Relaxed surfaces of Cs2In2Sb2As (P21/c)

Miller indices refer to the conventional cell with roughly a = 15.6 Å, b = 7.4 Å, c = 17.8 Å, beta = 91.0°. A slab's termination, or an adsorbate's site, needn't be the most stable one. Unless it was free, the lattice is the bulk crystal's, which may come from another functional.

A (102) slab (24 As, 48 Cs, 48 In and 48 Sb atoms), relaxed in PBEsol:
168
Lattice="7.3702 0 0 0 36.0198 0 0 0 37.9892" pbc="T T F"
Cs 0.498 12.528 6.764
Cs 3.188 30.538 6.764
Sb 4.893 15.143 8.154
Sb 6.163 33.153 8.154
Sb 2.07 15.425 8.255
Sb 1.615 33.435 8.255
Cs 4.078 0.352 8.555
Cs 6.977 18.362 8.555
Cs 7.103 4.299 8.795
Cs 3.952 22.309 8.795
In 4.945 12.446 9.116
In 6.11 30.456 9.116
Sb 2.782 10.785 9.184
Sb 0.903 28.794 9.184
Cs 3.29 7.112 10.132
Cs 0.395 25.121 10.132
In 1.818 13.302 10.217
In 1.867 31.312 10.217
Sb 0.412 1.144 10.322
Sb 3.273 19.154 10.322
As 4.198 3.709 10.493
As 6.858 21.719 10.493
In 2.049 16.628 10.869
In 1.636 34.638 10.869
As 6.769 12.575 11.037
In 5.493 15.025 11.013
As 4.287 30.585 11.037
In 5.562 33.035 11.013
In 1.886 3.185 11.706
In 1.799 21.195 11.706
In 5.361 1.632 11.754
As 0.583 5.584 11.841
In 5.695 19.642 11.754
As 3.102 23.594 11.841
As 3.163 14.616 12.249
As 0.522 32.626 12.249
Sb 6.976 17.124 12.285
Sb 4.079 35.133 12.285
In 5.478 5.005 12.613
In 5.577 23.015 12.613
Cs 0.304 9.017 12.803
Cs 4.007 11.16 12.795
Cs 3.381 27.027 12.803
Cs 7.049 29.17 12.795
Sb 4.108 7.298 13.688
Sb 6.947 25.308 13.688
Cs 0.295 13.929 14.11
Cs 3.395 17.739 14.08
Cs 3.39 31.939 14.11
Cs 0.29 35.749 14.08
In 1.815 5.665 14.232
In 1.87 23.675 14.232
Sb 5.385 2.78 14.393
Sb 5.671 20.79 14.393
Sb 2.533 2.824 14.469
Sb 1.152 20.833 14.469
Sb 6.272 10.899 15.84
Sb 4.784 28.909 15.84
Sb 1.738 10.851 15.892
Sb 1.947 28.861 15.892
In 5.577 8.103 16.038
In 5.478 26.113 16.038
Cs 4.014 13.986 16.282
Cs 7.041 31.996 16.282
Cs 7.129 17.853 16.372
Cs 3.927 35.863 16.372
Sb 0.424 6.386 16.64
Sb 3.261 24.395 16.64
Cs 4.104 4.935 17.063
Cs 6.952 22.945 17.063
Cs 0.358 2.502 17.648
Cs 3.327 20.512 17.648
In 1.831 8.666 17.714
In 1.854 26.676 17.714
Sb 0.427 14.58 18.02
Sb 3.258 32.59 18.02
As 4.238 17.133 18.177
As 6.817 35.143 18.177
As 4.321 8.106 18.435
As 6.734 26.116 18.435
In 1.694 12.049 18.513
In 1.991 30.059 18.513
In 5.606 10.498 18.616
In 5.449 28.508 18.616
In 1.921 16.624 19.373
In 1.764 34.634 19.373
In 5.379 15.073 19.476
In 5.676 33.083 19.476
As 3.049 1.006 19.555
As 0.636 19.016 19.555
As 0.553 9.989 19.812
As 3.132 27.999 19.812
Sb 4.112 12.542 19.969
Sb 6.943 30.552 19.969
In 5.539 0.446 20.275
Cs 7.013 6.61 20.341
In 5.516 18.456 20.275
Cs 4.043 24.62 20.341
Cs 3.267 4.177 20.926
Cs 0.419 22.187 20.926
Sb 6.947 2.727 21.349
Sb 4.109 20.737 21.349
Cs 3.444 9.269 21.617
Cs 0.241 27.279 21.617
Cs 0.329 13.136 21.708
Cs 3.356 31.146 21.708
In 1.793 1.009 21.951
In 1.892 19.019 21.951
Sb 2.587 16.223 22.149
Sb 5.423 16.271 22.097
Sb 1.098 34.233 22.149
Sb 5.632 34.281 22.097
Sb 4.837 6.289 23.52
Sb 6.218 24.299 23.52
Sb 1.986 6.332 23.596
Sb 1.7 24.342 23.596
In 5.555 3.447 23.757
In 5.5 21.457 23.757
Cs 7.08 9.383 23.909
Cs 3.98 13.193 23.879
Cs 3.975 27.393 23.909
Cs 7.075 31.203 23.879
Sb 3.262 1.814 24.301
Sb 0.423 19.824 24.301
Cs 7.066 0.095 25.187
Cs 0.322 15.962 25.195
Cs 3.989 18.105 25.187
Cs 3.363 33.972 25.195
In 1.892 4.107 25.377
In 1.793 22.117 25.377
Sb 3.291 9.999 25.704
As 6.848 12.506 25.74
Sb 0.394 28.008 25.704
As 4.207 30.516 25.74
As 6.787 3.528 26.148
As 4.268 21.538 26.148
In 2.009 7.48 26.235
In 1.676 25.49 26.235
In 5.484 5.927 26.283
In 5.571 23.937 26.283
In 1.808 12.097 26.977
As 3.084 14.547 26.952
In 1.877 30.107 26.977
As 0.601 32.557 26.952
In 5.734 10.494 27.121
In 5.321 28.504 27.121
As 3.173 5.403 27.496
As 0.513 23.413 27.496
Sb 6.958 7.968 27.668
Sb 4.097 25.978 27.668
In 5.503 13.82 27.772
In 5.552 31.83 27.772
Cs 4.08 2.001 27.857
Cs 6.976 20.011 27.857
Sb 6.467 16.338 28.805
Sb 4.588 34.347 28.805
In 1.26 14.676 28.874
In 2.425 32.686 28.874
Cs 0.267 4.814 29.195
Cs 3.418 22.823 29.195
Cs 3.292 8.76 29.434
Cs 0.393 26.77 29.434
Sb 5.755 11.697 29.735
Sb 5.3 29.707 29.735
Sb 1.208 11.979 29.835
Sb 2.478 29.989 29.835
Cs 4.183 14.594 31.225
Cs 6.873 32.604 31.225

A (10-2) slab (16 As, 32 Cs, 32 In and 32 Sb atoms), relaxed in PBEsol:
112
Lattice="7.3702 0 0 0 35.4785 0 0 0 30.5086" pbc="T T F"
Sb 2.509 9.253 8.105
Sb 1.176 26.992 8.105
Sb 5.364 9.198 8.161
Sb 5.691 26.937 8.161
Cs 3.978 5.839 8.6
Cs 7.077 23.578 8.6
Cs 6.911 2.391 8.758
Sb 0.527 13.732 8.784
Cs 3.957 14.82 8.816
Cs 4.144 20.13 8.758
Sb 3.158 31.471 8.784
Cs 7.098 32.56 8.816
In 5.954 11.798 9.005
In 5.101 29.538 9.005
In 1.943 11.418 9.893
In 1.742 29.158 9.893
Sb 0.387 5.533 10.214
Sb 3.298 23.272 10.214
Cs 0.295 17.369 10.326
Cs 3.391 35.108 10.326
In 1.841 8.038 10.635
In 1.844 25.777 10.635
As 4.218 3.001 10.782
As 6.837 20.74 10.782
In 5.466 9.513 11.046
In 5.589 27.252 11.046
As 4.234 12.109 11.067
As 6.821 29.848 11.067
As 0.483 0.923 11.705
In 1.754 3.449 11.662
As 3.202 18.662 11.705
In 1.931 21.188 11.662
In 5.496 5.091 11.926
As 0.58 10.053 11.894
In 5.559 22.83 11.926
As 3.105 27.792 11.894
Sb 4.028 7.513 12.474
Cs 7.14 13.368 12.527
Sb 7.028 25.253 12.474
Cs 3.916 31.107 12.527
In 5.528 1.676 12.781
In 5.527 19.416 12.781
Cs 3.443 15.391 13.466
Cs 0.242 33.13 13.466
Cs 0.384 7.226 13.917
Sb 7.001 17.214 13.904
Cs 3.301 24.966 13.917
Sb 4.055 34.954 13.904
In 1.644 0.982 14.148
In 2.042 18.721 14.148
Cs 3.293 10.854 14.183
Cs 0.392 28.593 14.183
Sb 1.675 3.828 14.476
Sb 6.189 3.878 14.491
Sb 2.01 21.567 14.476
Sb 4.866 21.617 14.491
Sb 1.181 13.534 16.018
Sb 5.695 13.583 16.032
Sb 2.504 31.273 16.018
Sb 5.36 31.323 16.032
Cs 4.077 6.558 16.326
Cs 6.978 24.297 16.326
In 5.727 16.429 16.361
In 5.329 34.169 16.361
Sb 0.37 0.197 16.604
Cs 6.986 10.185 16.592
Sb 3.315 17.937 16.604
Cs 4.069 27.925 16.592
Cs 3.927 2.021 17.043
Cs 7.128 19.76 17.043
In 1.842 15.735 17.728
In 1.843 33.474 17.728
Cs 0.23 4.044 17.982
Sb 3.343 9.898 18.035
Cs 3.455 21.783 17.982
Sb 0.342 27.638 18.035
As 6.79 7.359 18.614
In 1.874 12.321 18.582
As 4.265 25.098 18.614
In 1.811 30.06 18.582
In 5.616 13.963 18.847
As 6.887 16.489 18.804
In 5.439 31.702 18.847
As 4.169 34.228 18.804
As 3.136 5.303 19.442
As 0.549 23.042 19.442
In 1.904 7.899 19.462
In 1.781 25.638 19.462
As 3.152 14.411 19.727
As 0.533 32.15 19.727
In 5.529 9.374 19.874
In 5.526 27.113 19.874
Cs 7.076 0.042 20.183
Cs 3.98 17.782 20.183
Sb 6.983 11.878 20.295
Sb 4.072 29.618 20.295
In 5.427 5.993 20.615
In 5.628 23.733 20.615
In 1.416 5.613 21.503
In 2.269 23.352 21.503
Cs 3.413 2.591 21.693
Sb 6.843 3.68 21.724
Cs 0.272 20.33 21.693
Sb 4.212 21.419 21.724
Cs 0.459 15.021 21.751
Cs 3.226 32.76 21.751
Cs 3.392 11.573 21.909
Cs 0.293 29.312 21.909
Sb 2.006 8.214 22.348
Sb 1.679 25.953 22.348
Sb 4.861 8.159 22.404
Sb 6.194 25.898 22.404

A (21-2) slab (24 As, 48 Cs, 48 In and 48 Sb atoms), relaxed in PBEsol with the first 94 atoms held:
168
Lattice="21.3814 0 0 -10.3884 20.6859 0 0 0 32.4331" pbc="T T F"
Cs 12.885 10.035 12.42
As 9.684 4.162 12.493
Cs 3.742 1.948 12.732
In -5.477 18.925 12.744
Sb 5.549 5.62 12.783
In -0.34 8.612 12.796
Cs 9.065 12.186 12.767
As 6.938 15.113 13.041
Sb -5.756 16.072 13.037
Cs -1.267 20.675 13.004
Cs 4.446 12.645 13.135
Sb 9.043 19.484 13.104
Cs -1.018 2.483 13.228
Sb 2.459 9.07 13.248
Cs 16.478 4.668 13.633
As -1.841 10.615 13.686
In -4.303 9.309 13.778
In -9.556 19.683 13.831
Sb -1.542 6.25 13.926
Sb 2.373 19.836 13.901
In 10.387 6.404 13.997
In 5.134 16.778 14.05
As 2.672 15.471 14.142
Cs 16.123 0.732 14.194
Cs 12.237 2.917 14.599
Sb -1.628 17.016 14.58
Sb 13.169 6.602 14.724
Cs -3.616 13.441 14.693
Cs 2.098 5.411 14.823
Sb 6.587 10.014 14.79
As 15.274 10.973 14.786
In 1.171 17.474 15.032
Sb -4.718 20.466 15.045
Cs 7.477 3.452 15.096
In 6.308 7.162 15.084
Cs 13.147 13.9 15.061
As 1.535 1.239 15.335
Cs 9.327 16.051 15.407
Sb -3.497 7.347 15.689
Cs 0.976 11.9 15.679
Sb -8.861 17.779 15.842
In 13.56 9.222 15.896
Sb 11.132 10.791 15.918
In 8.351 19.573 15.909
In 2.966 8.714 16.048
As 8.766 6.559 16.092
In -1.791 9.606 16.175
As 18.753 1.542 16.341
In -2.46 19.18 16.258
In -7.216 20.072 16.385
In 8.78 9.213 16.524
Sb 5.999 17.995 16.515
In 3.571 19.564 16.537
Sb 4.61 11.007 16.591
Sb 9.635 0.754 16.744
Cs -5.227 16.886 16.754
Cs 7.804 12.735 17.026
As 4.603 6.862 17.099
In -0.17 0.939 17.349
Cs -1.339 4.649 17.337
Sb 0.468 8.32 17.388
In -5.421 11.312 17.401
Cs 3.984 14.886 17.372
Cs 4.04 2.689 17.61
As 1.857 17.813 17.647
Sb 10.545 18.772 17.643
Sb 14.35 1.498 17.709
Cs -0.635 15.345 17.74
Cs 15.282 5.183 17.834
Sb -2.622 11.77 17.854
Cs 11.397 7.368 18.239
As 14.46 13.315 18.292
In 17.132 1.697 18.436
In 11.997 12.009 18.383
Sb 7.681 1.85 18.507
Sb 14.758 8.951 18.532
In 5.306 9.104 18.602
As -2.41 18.171 18.747
In 0.053 19.478 18.655
Cs 11.041 3.432 18.8
Cs 7.156 5.617 19.205
Sb -6.709 19.716 19.185
Sb 8.088 9.303 19.33
Cs 12.685 16.141 19.299
Cs -2.983 8.111 19.429
Sb 1.505 12.714 19.396
As 10.193 13.673 19.392
In -3.91 20.174 19.637
Sb 0.589 2.481 19.65
Cs 2.396 6.152 19.701
In 1.227 9.862 19.689
Cs 8.066 16.601 19.666
As 17.835 3.939 19.94
Cs 4.246 18.751 20.013
Sb 7.641 6.052 8.506
Sb -7.402 16.853 8.488
Cs -6.396 20.451 8.58
In 4.944 5.639 8.874
As 3.362 7.794 9.044
Sb 3.459 3.366 9.34
In 0.98 6.794 9.587
Cs 10.749 18.769 9.626
In -5.008 17.12 9.787
Cs 1.679 10.599 9.855
Cs 7.25 2.617 9.977
Cs 14.093 13.623 10.009
Sb 11.682 7.375 10.135
As -0.98 8.436 10.101
Cs 12.81 0.544 10.234
Sb 0.273 17.552 10.155
Cs 6.363 9.082 10.39
Cs -3.231 11.13 10.429
As -3.723 19.263 10.748
In 11.641 4.663 10.908
Sb 1.531 4.509 11.024
In 8.044 5.987 11.299
Sb 16.081 8.199 11.291
Sb -3.785 15.028 11.26
In -8.037 16.946 11.333
As 14.035 3.828 11.365
In -2.773 7.078 11.454
In 3.325 6.876 11.633
In -2.061 17.366 11.709
Sb 11.111 15.257 11.795
As -7.93 19.571 11.772
In 13.849 6.463 11.925
Sb 9.69 8.283 11.966
In 2.225 17.103 11.997
In 8.77 16.719 12.193
Sb 4.438 18.803 12.179
Cs -0.194 14.293 12.348
Cs -4.056 14.493 20.086
In 8.361 12.067 20.24
Sb 12.694 9.983 20.254
In 14.906 11.683 20.436
In 13.67 1.637 20.508
Sb 7.441 20.504 20.467
Sb 6.02 13.529 20.638
As 3.68 9.216 20.661
In -2.19 11.421 20.724
In 2.813 1.224 20.8
In 8.911 1.023 20.98
In 19.475 2.114 21.134
As 13.484 4.272 21.068
In 3.786 11.84 21.1
Sb 1.05 20.587 21.143
Sb -0.465 13.758 21.173
Sb 4.607 3.591 21.409
In 15.878 3.438 21.525
As -0.527 9.524 21.685
Cs -1.019 17.656 22.004
Cs 10.768 19.704 22.043
Cs 14.71 7.556 22.2
Sb 15.838 0.725 22.298
Sb -4.523 11.234 22.278
As -3.27 20.351 22.332
Cs 3.038 15.164 22.424
Cs -1.112 5.483 22.456
In 0.758 11.666 22.646
Cs -5.93 18.187 22.578
In 5.158 1.306 22.846
Cs 6.382 10.017 22.807
Sb 2.679 4.735 23.093
As 2.776 0.307 23.389
In 1.194 2.461 23.559
Sb 19.878 2.048 23.928
Cs 2.145 8.336 23.853
Sb 3.152 11.933 23.945

A (210) slab (16 As, 32 Cs, 32 In and 32 Sb atoms), relaxed in PBEsol with the first 48 atoms held:
112
Lattice="17.8478 0 0 0.2711 21.3796 0 0 0 28.7091" pbc="T T F"
In 13.901 8.098 12.091
As 16.05 9.708 12.148
Sb 3.221 5.63 12.224
Sb 6.231 16.31 12.24
Cs 18.002 20.363 12.385
Sb 12.184 11.74 12.498
Cs 2.099 16.097 12.461
Cs 7.163 5.071 12.607
Cs 9.049 9.64 12.558
Sb 5.881 1.453 12.927
Sb 14.805 1.622 13.105
As 10.993 3.328 13.134
Cs 0.146 3.741 13.086
Cs 9.311 14.255 13.11
As 15.843 13.874 13.166
Sb 3.26 12.721 13.528
In 3.204 0.792 13.668
In 12.128 0.85 13.729
In 14.775 11.429 13.719
In 5.851 11.486 13.779
Cs 2.032 9.096 13.864
Cs 7.367 19.624 14.192
Sb 12.144 7.613 14.306
Sb 15.155 18.286 14.316
Sb 5.974 8.686 14.403
Sb 3.235 19.392 14.393
Cs 11.023 18.054 14.517
Cs 16.086 7.202 14.845
In 12.268 4.812 14.93
In 3.344 4.869 14.99
In 5.991 15.448 14.98
In 14.915 15.507 15.041
Sb 14.859 3.577 15.181
As 2.276 2.424 15.543
Cs 8.808 2.043 15.599
Cs 17.973 12.557 15.623
As 7.126 12.971 15.575
Sb 3.314 14.676 15.604
Sb 12.238 14.845 15.782
Cs 10.956 11.227 16.102
Cs 16.02 0.201 16.248
Sb 5.935 4.558 16.211
Cs 9.07 6.658 16.151
Cs 0.387 17.315 16.325
Sb 14.898 10.668 16.486
Sb 12.159 21.368 16.469
As 2.069 6.59 16.561
In 4.218 8.2 16.618
Cs 2.427 3.802 8.136
Sb 3.184 7.508 8.089
Cs 5.436 17.551 8.608
Cs 11.371 13.061 8.813
Sb 15.082 13.297 8.897
Sb 6.089 3.514 8.972
In 5.451 6.201 8.959
Cs 17.877 7.439 10.03
Sb 3.27 9.547 10.009
In 5.983 10.121 10.065
As 2.573 18.546 10.137
As 7.152 7.767 10.241
In 14.668 10.941 10.202
Cs 9.495 18.445 10.236
In 3.449 20.968 10.176
Cs 10.864 6.225 10.445
Cs 16.121 16.532 10.432
Sb 12.142 9.746 10.461
Cs 9.105 1.597 10.607
Sb 14.766 5.743 10.776
Cs 0.354 12.206 10.816
Sb 6.214 20.81 10.863
Sb 12.224 16.254 10.96
As 2.08 1.646 11.193
In 4.358 3.162 11.183
As 7.033 12.152 11.318
In 13.825 13.964 11.439
In 5.097 13.841 11.667
In 4.898 7.869 11.877
As 11.625 20.51 11.906
In 4.54 18.655 12.017
In 13.4 3.811 12.076
In 13.311 18.549 12.111
In 4.728 12.495 16.643
In 5.111 19.128 16.59
As 6.837 17.195 16.74
In 13.227 8.431 16.819
In 13.825 19.05 16.791
In 12.981 2.448 16.991
In 4.339 2.334 17.341
As 11.125 4.196 17.37
In 13.767 13.142 17.508
As 16.048 14.646 17.476
Sb 3.22 10.58 17.782
Sb 12.194 16.839 17.837
Sb 6.155 21.374 17.758
Cs 17.763 4.065 17.857
Cs 9.042 14.755 18.145
Sb 5.972 6.565 18.224
Cs 7.213 10.051 18.387
In 3.496 5.31 18.496
As 11.016 8.518 18.482
In 14.963 16.727 18.504
As 15.83 19.127 18.536
Cs 2.318 21.101 18.513
Sb 14.935 6.793 18.625
Cs 9.192 19.45 18.62
In 12.22 6.177 18.68
Cs 0.75 8.424 19.337
In 12.71 10.142 19.696
Sb 12.052 12.813 19.731
Sb 2.999 2.997 19.807
Sb 15.095 8.933 20.396
Cs 15.736 12.606 20.559

A (21-1) slab (16 As, 32 Cs, 32 In and 32 Sb atoms), relaxed in PBEsol with the first 56 atoms held:
112
Lattice="19.3097 0 0 5.8767 20.5579 0 0 0 30.1488" pbc="T T F"
Sb 9.524 19.049 12.607
In 15.751 7.578 12.834
Sb 3.72 8.958 12.816
As 8.03 10.44 12.84
As 5.396 17.962 13.01
As 9.961 0.758 13.332
Sb 18.071 14.051 13.321
Cs 9.666 7.381 13.362
In 3.131 2.404 13.503
Cs 16.162 3.082 13.521
In 6.606 12.63 13.481
In 16.399 18.594 13.567
Cs 19.53 7.713 13.743
In 5.239 6.749 13.846
Cs 11.276 11.725 13.833
Cs 6.734 3.444 13.935
Sb 8.729 14.548 13.892
As 0.705 1.395 14.061
Sb 12.477 4.51 14.139
In 17.318 11.372 14.075
In 7.762 17.272 14.087
Sb 20.042 20.424 14.182
Cs 21.218 12.182 14.356
Sb 4.686 0.25 14.597
In 12.026 1.728 14.691
Sb 3.131 5.003 14.703
Cs 14.246 14.849 14.702
Cs 20.522 16.791 14.858
Cs 4.915 15.363 15.291
Sb 16.429 6.594 15.446
Cs 11.191 17.306 15.447
In 7.534 9.869 15.458
Sb 14.875 11.347 15.552
Cs 23.529 19.973 15.792
Sb 7.083 7.087 16.01
Sb 5.395 11.731 15.967
In 2.242 0.225 16.073
As 18.855 10.202 16.088
In 17.675 14.883 16.061
Cs 12.826 8.153 16.214
In 14.321 4.848 16.302
Sb 16.708 17.606 16.257
Cs 14.161 20.43 16.316
Cs 19.34 3.884 16.406
Cs 3.399 8.515 16.628
In 16.429 9.193 16.646
In 9.038 13.561 16.582
In 18.831 19.525 16.668
Cs 9.894 4.216 16.787
As 9.6 10.839 16.817
Sb 7.366 18.104 16.827
As 20.041 14.193 17.138
As 11.53 1.157 17.308
Sb 15.841 2.639 17.333
In 3.81 4.019 17.314
Sb 15.913 13.106 17.542
Sb 15.459 9.654 8.18
Cs 11.987 10.308 8.815
Cs 18.488 7.728 9.273
In 14.705 7.368 9.508
Cs 17.807 12.362 9.773
Sb 13.727 2.185 10.175
Sb 12.053 6.889 10.397
Cs 8.31 12.978 10.446
Sb 4.175 2.482 10.839
Cs 9.993 3.735 10.882
Sb 2.525 7.243 10.901
In 14.987 10.471 10.922
In 4.417 5.221 10.978
As 16.096 5.651 10.995
Sb 13.882 13.088 10.956
Cs 22.239 19.753 11.015
Cs 11.652 16.035 11.135
Cs 19.991 3.896 11.222
Cs 12.904 20.355 11.431
In 13.61 4.68 11.473
As 6.801 6.215 11.611
In 12.097 0.617 11.683
In 15.804 14.963 11.739
In 6.308 8.793 11.821
As 17.283 9.708 12.049
As 14.699 17.285 12.062
Sb 13.103 8.701 12.334
Sb 18.941 18.588 12.274
In 6.896 19.937 12.576
In 18.534 12.225 17.554
Sb 6.449 2.929 17.734
Sb 6.51 13.576 17.872
As 10.798 14.88 18.019
As 2.338 1.869 18.118
In 13.245 2.804 18.299
In 9.629 17.17 18.369
As 12.765 5.386 18.519
In 7.443 10.983 18.462
In 5.953 6.894 18.68
Cs 12.518 11.862 18.762
Cs 18.887 7.718 18.977
As 3.45 5.949 19.144
In 4.729 1.094 19.208
Sb 17.043 4.373 19.227
In 15.144 6.38 19.168
Cs 22.54 12.434 19.171
Cs 14.04 16.328 19.15
Sb 11.517 18.989 19.192
Sb 15.372 9.121 19.296
Cs 9.545 7.855 19.383
Sb 7.509 4.687 19.702
Sb 5.814 9.402 19.961
Cs 7.733 19.76 20.401
In 4.889 4.214 20.604
Cs 20.385 3.855 20.876
Sb 4.137 1.922 21.886

A (21-1) slab (16 As, 32 Cs, 32 In and 32 Sb atoms), relaxed in PBEsol with the first 56 atoms held:
112
Lattice="19.3097 0 0 5.8767 20.5579 0 0 0 30.1488" pbc="T T F"
Sb 9.524 19.049 12.607
In 15.751 7.578 12.834
Sb 3.72 8.958 12.816
As 8.03 10.44 12.84
As 5.396 17.962 13.01
As 9.961 0.758 13.332
Sb 18.071 14.051 13.321
Cs 9.666 7.381 13.362
In 3.131 2.404 13.503
Cs 16.162 3.082 13.521
In 6.606 12.63 13.481
In 16.399 18.594 13.567
Cs 19.53 7.713 13.743
In 5.239 6.749 13.846
Cs 11.276 11.725 13.833
Cs 6.734 3.444 13.935
Sb 8.729 14.548 13.892
As 0.705 1.395 14.061
Sb 12.477 4.51 14.139
In 17.318 11.372 14.075
In 7.762 17.272 14.087
Sb 20.042 20.424 14.182
Cs 21.218 12.182 14.356
Sb 4.686 0.25 14.597
In 12.026 1.728 14.691
Sb 3.131 5.003 14.703
Cs 14.246 14.849 14.702
Cs 20.522 16.791 14.858
Cs 4.915 15.363 15.291
Sb 16.429 6.594 15.446
Cs 11.191 17.306 15.447
In 7.534 9.869 15.458
Sb 14.875 11.347 15.552
Cs 23.529 19.973 15.792
Sb 7.083 7.087 16.01
Sb 5.395 11.731 15.967
In 2.242 0.225 16.073
As 18.855 10.202 16.088
In 17.675 14.883 16.061
Cs 12.826 8.153 16.214
In 14.321 4.848 16.302
Sb 16.708 17.606 16.257
Cs 14.161 20.43 16.316
Cs 19.34 3.884 16.406
Cs 3.399 8.515 16.628
In 16.429 9.193 16.646
In 9.038 13.561 16.582
In 18.831 19.525 16.668
Cs 9.894 4.216 16.787
As 9.6 10.839 16.817
Sb 7.366 18.104 16.827
As 20.041 14.193 17.138
As 11.53 1.157 17.308
Sb 15.841 2.639 17.333
In 3.81 4.019 17.314
Sb 15.913 13.106 17.542
Sb 15.452 9.654 8.183
Cs 11.977 10.314 8.833
Cs 18.482 7.73 9.274
In 14.701 7.369 9.513
Cs 17.807 12.366 9.775
Sb 13.695 2.196 10.137
Sb 12.054 6.887 10.406
Cs 8.215 12.996 10.433
Sb 4.18 2.48 10.842
Cs 9.998 3.725 10.867
Sb 2.527 7.244 10.901
In 14.99 10.47 10.926
In 4.418 5.221 10.981
As 16.095 5.651 10.997
Sb 13.887 13.085 10.959
Cs 22.213 19.78 11.008
Cs 11.654 16.021 11.137
Cs 19.987 3.897 11.226
Cs 12.921 20.342 11.432
In 13.61 4.67 11.472
As 6.8 6.214 11.613
In 12.103 0.621 11.681
In 15.804 14.966 11.738
In 6.31 8.796 11.821
As 17.287 9.705 12.051
As 14.696 17.284 12.056
Sb 13.105 8.701 12.339
Sb 18.938 18.592 12.269
In 6.896 19.935 12.578
In 18.535 12.226 17.555
Sb 6.449 2.931 17.736
Sb 6.513 13.569 17.876
As 10.793 14.882 18.038
As 2.334 1.871 18.115
In 13.242 2.799 18.3
In 9.618 17.162 18.375
As 12.766 5.386 18.519
In 7.439 10.976 18.466
In 5.954 6.905 18.684
Cs 12.511 11.866 18.759
Cs 18.894 7.72 18.968
As 3.451 5.948 19.143
Cs 14.065 16.339 19.137
In 4.72 1.099 19.204
Sb 17.039 4.372 19.228
In 15.138 6.383 19.164
Cs 22.559 12.407 19.176
Sb 11.509 18.996 19.184
Sb 15.374 9.124 19.297
Cs 9.544 7.864 19.408
Sb 7.509 4.692 19.7
Sb 5.845 9.394 20.001
Cs 7.715 19.765 20.389
In 4.893 4.212 20.6
Cs 20.393 3.856 20.876
Sb 4.139 1.918 21.887
